Relaxed surfaces of BaKTaPdO6 (F-43m)

Miller indices refer to the conventional cell with roughly a = 8.0 Å. A slab's termination, or an adsorbate's site, needn't be the most stable one. Unless it was free, the lattice is the bulk crystal's, which may come from another functional.

A (100) slab (3 Ba, 3 K, 18 O, 3 Pd and 3 Ta atoms), relaxed in r2SCAN+rVV10 with the first 10 atoms held:
30
Lattice="5.6335 0 0 0 5.6335 0 0 0 25.773" pbc="T T F"
O 0 0 11.912
K 2.817 0 11.898
Ba 0 2.817 11.898
O 2.817 2.817 11.884
Ta 0 0 13.889
O 1.398 1.398 13.889
O 4.235 1.398 13.889
Pd 2.817 2.817 13.889
O 1.398 4.235 13.889
O 4.235 4.235 13.889
O 0 0 7.875
Ba 2.817 0 7.917
K 0 2.817 7.885
O 2.817 2.817 7.905
Pd 0 0 9.829
Ta 2.817 2.817 9.794
O 1.426 1.407 9.85
O 4.207 1.407 9.85
O 1.426 4.227 9.85
O 4.207 4.227 9.85
O 0 0 15.913
Ba 2.817 0 15.946
O 2.817 2.817 15.944
K 0 2.817 15.966
Ta 2.817 2.817 17.802
Pd 0 0 17.91
O 1.451 1.419 17.976
O 4.182 1.419 17.976
O 1.451 4.214 17.976
O 4.182 4.214 17.976

A (110) slab (4 Ba, 4 K, 24 O, 4 Pd and 4 Ta atoms), relaxed in r2SCAN+rVV10:
40
Lattice="5.6335 0 0 0 7.967 0 0 0 27.0872" pbc="T T F"
O 1.378 0.013 7.969
O 4.281 3.949 8.108
Ba 5.628 1.919 9.136
K 5.626 6.023 9.07
O 2.719 2.04 9.194
O 2.708 5.927 9.293
Pd 2.639 7.966 9.309
Ta 3.006 4.008 9.398
O 4.373 0.002 10.607
O 1.276 3.952 10.571
O 1.572 0.047 10.922
O 4.121 3.961 10.868
Ta 5.564 0.004 12.11
O 0.005 1.979 12.111
Pd 0.034 3.98 12.123
O 0.01 5.994 12.104
K 2.795 2 12.156
Ba 2.78 5.983 12.164
O 4.159 0.011 13.436
O 1.49 3.978 13.467
O 1.327 7.962 13.62
O 4.292 3.995 13.651
Ba 0.036 2 14.923
K 0.022 5.984 14.931
O 2.807 2.011 14.983
Ta 2.887 3.987 14.977
O 2.812 5.962 14.976
Pd 2.782 7.963 14.964
O 1.245 4.031 16.165
O 4.33 7.944 16.219
O 4.077 3.986 16.48
O 1.541 7.935 16.517
Ta 5.445 0.025 17.689
O 0.108 1.943 17.795
Pd 0.178 3.983 17.779
O 0.098 6.023 17.893
K 2.824 2.04 18.017
Ba 2.822 5.902 17.951
O 4.169 7.933 18.979
O 1.439 3.996 19.118

A (311) slab (5 Ba, 5 K, 30 O, 5 Pd and 5 Ta atoms), relaxed in r2SCAN+rVV10 with the first 16 atoms held:
50
Lattice="5.6335 0 0 -2.8168 9.3421 0 0 0 27.8064" pbc="T T F"
Ta 0 1.699 12.104
O 1.398 2.963 12.7
O 4.235 2.963 12.7
O 0 7.637 12.717
K 2.817 7.644 12.704
Pd 2.817 4.246 13.305
Ba 2.817 0.849 13.905
O 0 0.855 13.892
O -1.398 5.529 13.91
O 1.398 5.529 13.91
Ta 0 6.794 14.506
K 0 3.397 15.106
O 2.817 3.391 15.119
O -1.398 8.059 15.102
O 1.398 8.059 15.102
Pd 0 0 15.707
K 0 7.052 7.712
O 2.817 7.093 7.954
O 1.645 4.718 8.601
O 3.989 4.718 8.601
Pd 0 3.907 8.914
O 2.817 0.03 9.04
Ba 0 0.093 9.027
Ta 2.817 6.121 9.554
O 0 2.492 10.23
K 2.817 2.54 10.24
O -1.374 7.21 10.253
O 1.374 7.21 10.253
Pd 0 8.537 10.826
O 2.817 5.058 11.323
O 1.379 0.469 11.427
O 4.255 0.469 11.427
Ba 0 5.192 11.648
O 1.402 1.261 16.318
O 4.231 1.261 16.318
Ba 2.817 5.797 16.258
O 0 5.978 16.256
Ta 2.817 2.479 17.074
K 0 8.476 17.507
O 1.395 3.725 17.613
O 4.239 3.725 17.613
O 2.817 8.513 17.584
Pd 0 5.037 18.172
O 2.817 1.574 18.674
O -1.383 6.323 18.816
O 1.383 6.323 18.816
Ba 0 1.663 18.921
Ta 2.817 7.45 19.117
O -2.062 8.762 20.413
O 2.062 8.762 20.413

A (211) slab (7 Ba, 7 K, 42 O, 7 Pd and 7 Ta atoms), relaxed in r2SCAN+rVV10 with the first 26 atoms held:
70
Lattice="5.6335 0 0 0 13.7993 0 0 0 27.1954" pbc="T T F"
Pd 2.817 2.3 11.971
O 0 5.741 11.983
K 2.817 5.75 11.971
Ta 2.817 9.2 11.971
Ba 2.817 12.649 11.971
O 0 12.658 11.96
O 1.398 3.458 12.79
O 4.235 3.458 12.79
O 1.418 10.341 12.779
O 4.215 10.341 12.779
K 0 1.15 13.598
O 2.817 1.142 13.609
Ta 0 4.6 13.598
Ba 0 8.05 13.598
O 2.817 8.058 13.586
Pd 0 11.499 13.598
O 1.398 5.741 14.405
O 4.235 5.741 14.405
O 1.418 12.658 14.417
O 4.215 12.658 14.417
Ta 2.817 0 15.224
Ba 2.817 3.45 15.224
O 0 3.458 15.212
Pd 2.817 6.9 15.224
O 0 10.341 15.236
K 2.817 10.349 15.224
O 2.816 10.695 7.307
O 2.817 3.943 7.375
K 2.816 1.352 8.189
Ba 2.817 8.339 8.632
Pd 2.817 11.922 8.563
O 0 8.233 8.788
O 5.632 1.363 8.86
Ta 2.817 4.773 8.941
O 1.35 5.848 9.301
O 4.288 5.845 9.299
O 1.386 12.736 9.492
O 4.249 12.734 9.493
Ta 0 0.161 10.246
O 2.817 3.419 10.252
Pd 0 7.006 10.272
K 0 10.426 10.337
Ba 0 3.472 10.415
O 2.817 10.244 10.376
O 1.413 1.161 11.183
O 4.22 1.16 11.185
O 1.43 8.014 11.161
O 4.201 8.013 11.158
O 4.212 1.145 16.049
O 1.418 1.179 16.003
O 1.424 8.032 15.982
O 4.215 8.028 16.064
K 0.002 5.727 16.798
Pd 0.01 2.219 16.921
Ta 0.077 9.076 16.936
Ba 0.014 12.63 16.949
O 2.663 12.793 16.9
O 2.82 5.781 16.969
O 1.459 10.258 17.644
O 1.368 3.384 17.837
O 4.282 3.376 17.858
O 4.27 9.972 17.996
Ta 2.825 4.445 18.278
Pd 3.018 11.425 18.305
O 0.059 1.02 18.395
O 0.154 7.869 18.365
Ba 2.829 7.934 18.713
K 2.902 1.024 18.759
O 4.114 12.5 19.254
O 2.838 5.414 19.786
